Relaxed structures: GaAs/In0.4375Al0.25Ga0.3125As0.4375P0.5625 on GaAs(001)

Each layer is strained to the substrate's lattice, and an alloy is one quasirandom cell.

Bulk In0.4375Al0.25Ga0.3125As0.4375P0.5625, strained in its (001) plane (4 Al, 7 As, 5 Ga, 7 In and 9 P atoms), relaxed in r2SCAN+rVV10:
32
Lattice="7.9917 0 0 0 7.9917 0 0 0 11.5994" pbc="T T T"
Al 3.991 3.964 0.749
In 3.952 0.028 0.797
In 0.009 4.015 0.788
In 0.044 7.972 0.85
P 5.874 4.08 2.18
As 2.125 3.98 2.311
P 5.975 7.905 2.298
P 2.017 0.016 2.425
Ga 5.896 5.969 3.645
Al 2.026 1.982 3.729
In 5.956 2.026 3.693
Al 2.067 6.012 3.678
As 7.987 5.915 4.976
P 0.099 2.079 5.063
P 3.975 6.012 5.088
P 3.887 1.977 5.166
Ga 0.058 3.971 6.44
Ga 3.947 4.008 6.404
In 0.049 0.023 6.535
Ga 3.954 7.98 6.492
As 5.986 3.977 7.724
P 5.874 0.02 7.828
As 2.02 3.99 7.928
P 2.129 0.005 8.028
Ga 2.048 6.009 9.33
In 5.956 6.006 9.316
Al 2.085 1.979 9.394
In 5.91 1.989 9.378
As 0.089 1.972 10.795
As 0.1 6.02 10.762
P 3.902 2.089 10.914
As 3.904 5.905 10.888

A superlattice of the two layers (7 Al, 33 As, 30 Ga, 11 In and 15 P atoms), relaxed in r2SCAN:
96
Lattice="7.9917 0 0 0 7.9917 0 0 0 34.3525" pbc="T T T"
Ga 7.988 0.012 0.694
Ga 0.006 3.975 0.71
Ga 3.986 4.009 0.698
Ga 3.996 7.975 0.692
As 5.992 0.003 2.107
As 1.999 4.011 2.127
As 5.989 3.991 2.107
As 1.996 7.974 2.112
Ga 2.001 1.995 3.516
Ga 5.987 1.998 3.525
Ga 1.994 5.995 3.542
Ga 5.995 5.992 3.518
As 0 1.997 4.931
As 3.993 1.996 4.941
As 4.001 5.994 4.941
As 7.984 5.994 4.943
Ga 3.997 -0.001 6.354
Ga 7.989 0.002 6.351
Ga 3.996 3.996 6.355
Ga 7.99 3.994 6.351
As 5.995 0.001 7.766
As 1.995 3.996 7.766
As 5.996 3.995 7.768
As 1.996 7.991 7.763
Ga 1.996 1.997 9.177
Ga 5.996 1.996 9.179
Ga 1.996 5.995 9.18
Ga 5.996 5.996 9.181
As 0 1.992 10.597
As 3.996 1.997 10.584
As 0.001 6 10.601
As 3.995 5.994 10.591
Ga 0.003 0.002 12.029
Ga 3.995 0.004 12.001
Ga 0 3.994 12.003
Ga 3.998 3.992 11.998
As 2.017 0.009 13.436
As 5.978 0.002 13.427
As 2 3.989 13.407
As 5.994 3.994 13.414
Ga 5.985 2.002 14.84
Ga 2.02 5.981 14.821
Ga 5.977 5.991 14.833
Ga 2.011 2.013 14.854
As 7.985 1.988 16.23
As 0.011 6.005 16.183
As 4.008 2.088 16.283
As 3.99 5.915 16.263
Al 4.03 4.012 17.783
In 7.973 4.021 17.832
In 3.982 7.988 17.832
In 0.016 7.968 17.867
As 2.129 3.991 19.312
P 5.873 4.093 19.253
P 2.011 0.012 19.422
P 5.98 7.901 19.36
Al 2.03 1.983 20.735
In 5.954 2.026 20.738
Al 2.064 6.017 20.699
Ga 5.901 5.975 20.707
As 0.006 5.916 22.018
P 0.11 2.08 22.087
P 3.964 6.016 22.123
P 3.878 1.977 22.195
Ga 3.941 4.007 23.435
Ga 0.062 3.966 23.473
Ga 3.95 7.983 23.527
In 0.052 0.027 23.57
As 5.984 3.975 24.754
P 5.872 0.021 24.862
As 2.02 3.987 24.963
P 2.129 0.008 25.065
Al 2.085 1.98 26.428
In 5.907 1.991 26.414
Ga 2.048 6.009 26.359
In 5.952 6.004 26.352
As 0.091 1.969 27.823
As 0.103 6.02 27.79
As 3.895 5.898 27.927
P 3.896 2.092 27.953
In 3.942 0.028 29.426
In 0.015 4.013 29.408
Al 3.977 3.961 29.398
In 0.054 7.971 29.479
P 5.885 4.075 30.797
P 5.975 7.905 30.906
As 2.104 3.974 30.969
P 2.017 0.017 31.072
Ga 5.912 5.969 32.246
In 5.975 2.021 32.301
Al 2.06 6.014 32.33
Al 2.008 1.974 32.395
As 7.966 5.977 33.635
P 0.07 2.005 33.748
P 4.007 5.991 33.69
P 3.918 1.996 33.778
